Relaxed structures: R-3m KPrS2(10-14) on P42/mnm SnO2(101)

3 cells of KPrS2(10-14) on 4 of SnO2(101), with [12-3-1] along [010]; the film is strained by +2.2% and −3.7% in the plane and +0.7% along its normal. The learned potential PET-MAD placed the film on the substrate, for up to three pairs of terminations. DFT then relaxed up to 6 Å on each side of the interface, with the rest of the substrate held and the rest of the film rigid, and the same atoms of each slab alone.

The strained slab of R-3m KPrS2(10-14) alone (18 K, 18 Pr and 36 S atoms), relaxed in r2SCAN+rVV10:
72
Lattice="-9.5039 0 0 -4.7519 -11.4633 0 0 0 28.8" pbc="T T F"
S -13.131 -9.039 6.655
K -6.603 -8.262 6.659
S -5.21 -5.217 6.653
K -8.187 -4.442 6.658
S -6.794 -1.397 6.652
K -0.267 -0.623 6.666
S -8.011 -11.316 6.941
S -9.595 -7.495 6.941
S -1.674 -3.674 6.941
Pr -10.645 -10.22 6.969
Pr -2.725 -6.399 6.97
Pr -4.309 -2.578 6.969
S -10.504 -10.128 9.728
S -12.088 -6.307 9.728
S -4.168 -2.486 9.728
Pr -7.872 -11.225 9.803
K -3.96 -9.339 9.829
Pr -9.456 -7.404 9.803
K -5.544 -5.516 9.827
Pr -1.536 -3.583 9.803
K -7.129 -1.698 9.825
S -6.881 -8.528 9.973
S -8.466 -4.707 9.972
S -0.546 -0.886 9.973
S -7.869 -11.226 12.7
S -9.453 -7.404 12.7
S -1.533 -3.583 12.7
K -10.805 -10.384 12.87
Pr -6.845 -8.475 12.87
K -2.885 -6.562 12.87
Pr -8.429 -4.654 12.87
K -4.469 -2.741 12.87
Pr -0.509 -0.833 12.87
S -4.233 -9.54 13.04
S -5.817 -5.718 13.04
S -7.401 -1.897 13.04
S -6.837 -8.435 15.753
S -8.421 -4.614 15.753
S -0.501 -0.793 15.753
K -8.189 -11.414 15.923
Pr -4.229 -9.506 15.923
K -9.773 -7.593 15.923
Pr -5.813 -5.685 15.923
K -1.853 -3.772 15.923
Pr -7.397 -1.864 15.923
S -11.121 -10.57 16.093
S -3.201 -6.749 16.093
S -4.785 -2.928 16.093
S -4.168 -9.435 18.842
S -5.752 -5.614 18.842
S -7.336 -1.793 18.842
Pr -11.076 -10.545 19.015
K -7.089 -8.628 19.001
Pr -3.156 -6.724 19.015
K -8.673 -4.807 19.001
Pr -4.74 -2.903 19.015
K -0.753 -0.985 19.001
S -10.021 -7.813 19.122
S -2.102 -3.992 19.122
S -3.686 -0.171 19.122
S -10.94 -10.461 21.89
Pr -9.879 -7.729 21.938
S -3.02 -6.64 21.89
Pr -1.959 -3.908 21.938
S -4.604 -2.818 21.89
Pr -3.543 -0.087 21.938
K -4.431 -9.687 22.113
K -6.015 -5.866 22.113
K -7.599 -2.045 22.113
S -7.386 -8.902 22.195
S -8.97 -5.081 22.195
S -1.05 -1.26 22.195
